Relaxed crystal structures

RbCuBrCl2 (I4/mcm), relaxed in r2SCAN+rVV10:
{"group": "I4/mcm", "cell": {"a": 7.133, "c": 9.922}, "sites": [["Rb", "4a", 0, 0, 0.25], ["Cu", "4d", 0, 0.5, 0], ["Br", "4b", 0, 0.5, 0.25], ["Cl", "8h", 0.2183, 0.7183, 0]]}

RbCuBr3 (Pm-3m), relaxed in r2SCAN+rVV10:
{"group": "Pm-3m", "cell": {"a": 5.103}, "sites": [["Rb", "1a", 0, 0, 0], ["Cu", "1b", 0.5, 0.5, 0.5], ["Br", "3c", 0, 0.5, 0.5]]}

RbCuBr3 (I4/mcm), relaxed in r2SCAN+rVV10:
{"group": "I4/mcm", "cell": {"a": 7.485, "c": 9.97}, "sites": [["Rb", "4a", 0, 0, 0.25], ["Cu", "4d", 0, 0.5, 0], ["Br", "4b", 0, 0.5, 0.25], ["Br", "8h", 0.2227, 0.7227, 0]]}

Rb3Cu4Br12 (Im-3m), relaxed in r2SCAN+rVV10:
{"group": "Im-3m", "cell": {"a": 10.123}, "sites": [["Rb", "6b", 0, 0.5, 0.5], ["Cu", "8c", 0.25, 0.25, 0.25], ["Br", "24h", 0, 0.2501, 0.2501]]}

Rb4Cu4Br11 (P4/mmm), relaxed in r2SCAN+rVV10:
{"group": "P4/mmm", "cell": {"a": 10.316, "c": 4.998}, "sites": [["Rb", "4k", 0.2568, 0.2568, 0.5], ["Cu", "1a", 0, 0, 0], ["Cu", "2f", 0, 0.5, 0], ["Cu", "1c", 0.5, 0.5, 0], ["Br", "4l", 0.2324, 0, 0], ["Br", "4n", 0.2432, 0.5, 0], ["Br", "2e", 0, 0.5, 0.5], ["Br", "1d", 0.5, 0.5, 0.5]]}

Rb4Cu4Br7Cl4 (P4/mmm), relaxed in r2SCAN+rVV10:
{"group": "P4/mmm", "cell": {"a": 10.027, "c": 4.974}, "sites": [["Rb", "4k", 0.262, 0.262, 0.5], ["Cu", "1a", 0, 0, 0], ["Cu", "2f", 0, 0.5, 0], ["Cu", "1c", 0.5, 0.5, 0], ["Br", "4l", 0.2373, 0, 0], ["Cl", "4n", 0.2455, 0.5, 0], ["Br", "2e", 0, 0.5, 0.5], ["Br", "1d", 0.5, 0.5, 0.5]]}

Rb4Cu4Br8Cl3 (P4/mmm), relaxed in r2SCAN+rVV10:
{"group": "P4/mmm", "cell": {"a": 10.354, "c": 4.719}, "sites": [["Rb", "4k", 0.2578, 0.2578, 0.5], ["Cu", "1a", 0, 0, 0], ["Cu", "2f", 0, 0.5, 0], ["Cu", "1c", 0.5, 0.5, 0], ["Br", "4l", 0.2317, 0, 0], ["Br", "4n", 0.243, 0.5, 0], ["Cl", "2e", 0, 0.5, 0.5], ["Cl", "1d", 0.5, 0.5, 0.5]]}

Rb4Cu4Br8Cl3 (P4/mmm), no spin, relaxed in r2SCAN+rVV10:
{"group": "P4/mmm", "cell": {"a": 10.319, "c": 4.738}, "sites": [["Rb", "4k", 0.2582, 0.2582, 0.5], ["Cu", "1a", 0, 0, 0], ["Cu", "2f", 0, 0.5, 0], ["Cu", "1c", 0.5, 0.5, 0], ["Br", "4l", 0.2325, 0, 0], ["Br", "4n", 0.2437, 0.5, 0], ["Cl", "2e", 0, 0.5, 0.5], ["Cl", "1d", 0.5, 0.5, 0.5]]}

Rb3Cu3Br5Cl3 (Pmmm), no spin, relaxed in r2SCAN+rVV10:
{"group": "Pmmm", "cell": {"a": 4.984, "b": 4.795, "c": 15.821}, "sites": [["Rb", "2t", 0.5, 0.5, 0.1762], ["Rb", "1h", 0.5, 0.5, 0.5], ["Cu", "1a", 0, 0, 0], ["Cu", "2q", 0, 0, 0.3369], ["Br", "2q", 0, 0, 0.1492], ["Br", "1c", 0, 0, 0.5], ["Br", "2s", 0.5, 0, 0.3307], ["Cl", "1e", 0, 0.5, 0], ["Cl", "2r", 0, 0.5, 0.3261]]}

Rb4Cu4Br7Cl4 (P4/mmm), no spin, relaxed in r2SCAN+rVV10:
{"group": "P4/mmm", "cell": {"a": 10.082, "c": 4.982}, "sites": [["Rb", "4k", 0.2476, 0.2476, 0.5], ["Cu", "1a", 0, 0, 0], ["Cu", "2f", 0, 0.5, 0], ["Cu", "1c", 0.5, 0.5, 0], ["Cl", "4l", 0.2257, 0, 0], ["Br", "4n", 0.2414, 0.5, 0], ["Br", "2e", 0, 0.5, 0.5], ["Br", "1d", 0.5, 0.5, 0.5]]}

Rb4Cu4Br8Cl3 (Cmmm), relaxed in r2SCAN+rVV10:
{"group": "Cmmm", "cell": {"a": 20.642, "b": 10.377, "c": 4.716}, "sites": [["Rb", "8q", 0.1289, 0.2579, 0.5], ["Cu", "2a", 0, 0, 0], ["Cu", "2b", 0.5, 0, 0], ["Cu", "4g", 0.2498, 0, 0], ["Br", "4g", 0.118, 0, 0], ["Br", "4g", 0.3802, 0, 0], ["Br", "4i", 0, 0.2288, 0], ["Br", "4e", 0.25, 0.25, 0], ["Cl", "2c", 0.5, 0, 0.5], ["Cl", "4h", 0.248, 0, 0.5]]}

RbCuBr3 (Pm-3m), relaxed in PBEsol:
{"group": "Pm-3m", "cell": {"a": 5.076}, "sites": [["Rb", "1a", 0, 0, 0], ["Cu", "1b", 0.5, 0.5, 0.5], ["Br", "3c", 0, 0.5, 0.5]]}
